Relaxed structures: R-3m RbYS2(0001) on P63/mmc MoTe2(0001)

6 cells of RbYS2(0001) on 8 of MoTe2(0001), with [1-100] along [11-20]; the film is strained by +1.2% and +1.2% in the plane and −0.6% along its normal. The learned potential PET-MAD placed the film on the substrate, for up to three pairs of terminations. DFT then relaxed up to 6 Å on each side of the interface, with the rest of the substrate held and the rest of the film rigid, and the same atoms of each slab alone.

The interface (32 Mo, 18 Rb, 36 S, 64 Te and 18 Y atoms), relaxed in r2SCAN+rVV10:
168
Lattice="7.0916 0 0 0 12.2831 0 0 0 64" pbc="T T F"
Te 1.768 1.024 6.827
Te 5.314 1.024 6.827
Te 3.541 4.094 6.827
Te 7.087 4.094 6.827
Te 1.768 7.165 6.827
Te 5.314 7.165 6.827
Te 3.541 10.236 6.827
Te 7.087 10.236 6.827
Mo 3.539 2.048 8.616
Mo 7.085 2.048 8.616
Mo 1.766 5.119 8.616
Mo 5.312 5.119 8.616
Mo 3.539 8.19 8.616
Mo 7.085 8.19 8.616
Mo 1.766 11.26 8.616
Mo 5.312 11.26 8.616
Te 1.767 1.024 10.41
Te 5.313 1.024 10.41
Te 3.54 4.094 10.41
Te 7.086 4.094 10.41
Te 1.767 7.165 10.41
Te 5.313 7.165 10.41
Te 3.54 10.236 10.41
Te 7.086 10.236 10.41
Te 0 2.047 13.888
Te 3.546 2.047 13.888
Te 1.773 5.118 13.888
Te 5.319 5.118 13.888
Te 0 8.189 13.888
Te 3.546 8.189 13.888
Te 1.773 11.259 13.888
Te 5.319 11.259 13.888
Mo 1.773 1.024 15.683
Mo 5.319 1.024 15.683
Mo 0 4.094 15.683
Mo 3.546 4.094 15.683
Mo 1.773 7.165 15.683
Mo 5.319 7.165 15.683
Mo 0 10.236 15.683
Mo 3.546 10.236 15.683
Te 0 2.047 17.478
Te 3.546 2.047 17.478
Te 1.773 5.118 17.478
Te 5.319 5.118 17.478
Te 0 8.189 17.478
Te 3.546 8.189 17.478
Te 1.773 11.259 17.478
Te 5.319 11.259 17.478
Te 1.773 1.024 21.008
Te 5.319 1.024 21.008
Te 0 4.094 21.008
Te 3.546 4.094 21.008
Te 1.773 7.165 21.008
Te 5.319 7.165 21.008
Te 0 10.236 21.008
Te 3.546 10.236 21.008
Mo 0 2.047 22.803
Mo 3.546 2.047 22.803
Mo 1.773 5.118 22.803
Mo 5.319 5.118 22.803
Mo 0 8.189 22.803
Mo 3.546 8.189 22.803
Mo 1.773 11.259 22.803
Mo 5.319 11.259 22.803
Te 1.773 1.024 24.598
Te 5.319 1.024 24.598
Te 0 4.094 24.598
Te 3.546 4.094 24.598
Te 1.773 7.165 24.598
Te 5.319 7.165 24.598
Te 0 10.236 24.598
Te 3.546 10.236 24.598
Te 0.001 2.046 28.082
Te 3.554 2.044 28.07
Te 1.79 5.125 28.075
Te 5.324 5.129 28.062
Te 0.002 8.198 28.087
Te 3.557 8.203 28.076
Te 1.782 11.261 28.095
Te 5.324 11.26 28.084
Mo 1.788 1.037 29.876
Mo 5.311 1.019 29.879
Mo 3.574 4.087 29.865
Mo 7.088 4.112 29.858
Mo 1.792 7.181 29.867
Mo 5.313 7.162 29.876
Mo 3.563 10.236 29.889
Mo 7.09 10.246 29.886
Te 7.088 2.067 31.637
Te 1.794 5.118 31.622
Te 3.553 2.055 31.676
Te 5.328 5.12 31.669
Te 0.003 8.18 31.651
Te 3.552 8.19 31.68
Te 1.782 11.271 31.664
Te 5.326 11.267 31.688
Rb 1.008 1.268 35.123
Rb 0.953 9.494 35.116
Rb 0.851 5.397 35.15
S 5.702 1.292 37.203
S 2.116 3.344 37.192
S 5.674 5.387 37.242
S 2.112 7.433 37.194
S 5.695 9.477 37.213
S 2.13 11.521 37.201
Y 3.345 1.293 38.611
Y 3.326 5.387 38.62
Y 3.341 9.477 38.614
Y 6.84 3.334 38.66
Y 6.839 7.437 38.666
Y 6.845 11.527 38.654
S 0.971 1.29 40.108
S 4.48 3.334 40.107
S 0.962 5.385 40.117
S 4.479 7.435 40.111
S 0.968 9.482 40.113
S 4.487 11.528 40.102
Rb 5.679 1.291 42.416
Rb 2.133 3.338 42.416
Rb 5.679 5.386 42.416
Rb 2.133 7.433 42.416
Rb 5.679 9.48 42.416
Rb 2.133 11.527 42.416
S 3.314 1.291 44.741
S 6.86 3.338 44.741
S 3.314 5.386 44.741
S 6.86 7.433 44.741
S 3.314 9.48 44.741
S 6.86 11.527 44.741
Y 0.952 1.291 46.2
Y 4.498 3.338 46.2
Y 0.952 5.386 46.2
Y 4.498 7.433 46.2
Y 0.952 9.48 46.2
Y 4.498 11.527 46.2
S 5.679 1.291 47.659
S 2.133 3.338 47.659
S 5.679 5.385 47.659
S 2.133 7.432 47.659
S 5.679 9.479 47.659
S 2.133 11.527 47.659
Rb 3.315 1.291 49.984
Rb 6.861 3.338 49.984
Rb 3.315 5.386 49.984
Rb 6.861 7.433 49.984
Rb 3.315 9.48 49.984
Rb 6.861 11.527 49.984
S 0.93 1.291 52.284
S 4.512 3.338 52.284
S 0.93 5.385 52.284
S 4.512 7.433 52.284
S 0.93 9.48 52.284
S 4.512 11.527 52.284
Y 2.152 3.335 53.726
Y 2.152 7.43 53.726
Y 2.152 11.524 53.726
Y 5.654 1.286 53.773
Y 5.654 5.38 53.773
Y 5.654 9.475 53.773
S 3.304 1.29 55.186
S 6.873 3.337 55.211
S 3.304 5.385 55.186
S 6.873 7.431 55.211
S 3.304 9.479 55.186
S 6.873 11.525 55.211
Rb 0.971 1.287 57.243
Rb 0.971 5.382 57.243
Rb 0.971 9.476 57.243

The strained slab of R-3m RbYS2(0001) alone (18 Rb, 36 S and 18 Y atoms), relaxed in r2SCAN+rVV10:
72
Lattice="7.0916 0 0 0 12.2831 0 0 0 35.84" pbc="T T F"
Rb 0.928 1.294 6.915
Rb 0.928 5.388 6.915
Rb 0.928 9.482 6.915
S 5.688 1.294 8.917
S 2.126 3.341 8.889
S 5.688 5.388 8.917
S 2.126 7.435 8.889
S 5.688 9.483 8.917
S 2.126 11.53 8.889
Y 3.344 1.294 10.338
Y 3.344 5.388 10.338
Y 3.344 9.482 10.338
Y 6.84 3.341 10.382
Y 6.84 7.435 10.382
Y 6.84 11.53 10.382
S 0.972 1.294 11.817
S 4.483 3.341 11.817
S 0.972 5.388 11.817
S 4.483 7.436 11.817
S 0.972 9.483 11.817
S 4.483 11.53 11.817
Rb 5.683 1.294 14.136
Rb 2.137 3.341 14.136
Rb 5.683 5.389 14.136
Rb 2.137 7.436 14.136
Rb 5.683 9.483 14.136
Rb 2.137 11.53 14.136
S 3.318 1.294 16.461
S 6.864 3.341 16.461
S 3.318 5.389 16.461
S 6.864 7.436 16.461
S 3.318 9.483 16.461
S 6.864 11.53 16.461
Y 0.956 1.294 17.92
Y 4.501 3.342 17.92
Y 0.956 5.389 17.92
Y 4.501 7.436 17.92
Y 0.956 9.483 17.92
Y 4.501 11.53 17.92
S 5.683 1.294 19.38
S 2.137 3.341 19.38
S 5.683 5.388 19.38
S 2.137 7.435 19.38
S 5.683 9.482 19.38
S 2.137 11.53 19.38
Rb 3.319 1.294 21.704
Rb 6.865 3.341 21.704
Rb 3.319 5.389 21.704
Rb 6.865 7.436 21.704
Rb 3.319 9.483 21.704
Rb 6.865 11.53 21.704
S 0.934 1.294 24.004
S 4.516 3.341 24.004
S 0.934 5.388 24.004
S 4.516 7.436 24.004
S 0.934 9.483 24.004
S 4.516 11.53 24.004
Y 2.156 3.338 25.446
Y 2.156 7.433 25.446
Y 2.156 11.527 25.446
Y 5.658 1.289 25.494
Y 5.658 5.383 25.494
Y 5.658 9.478 25.494
S 3.308 1.293 26.907
S 6.877 3.34 26.931
S 3.308 5.388 26.907
S 6.877 7.434 26.931
S 3.308 9.482 26.907
S 6.877 11.528 26.931
Rb 0.975 1.29 28.963
Rb 0.975 5.385 28.963
Rb 0.975 9.479 28.963
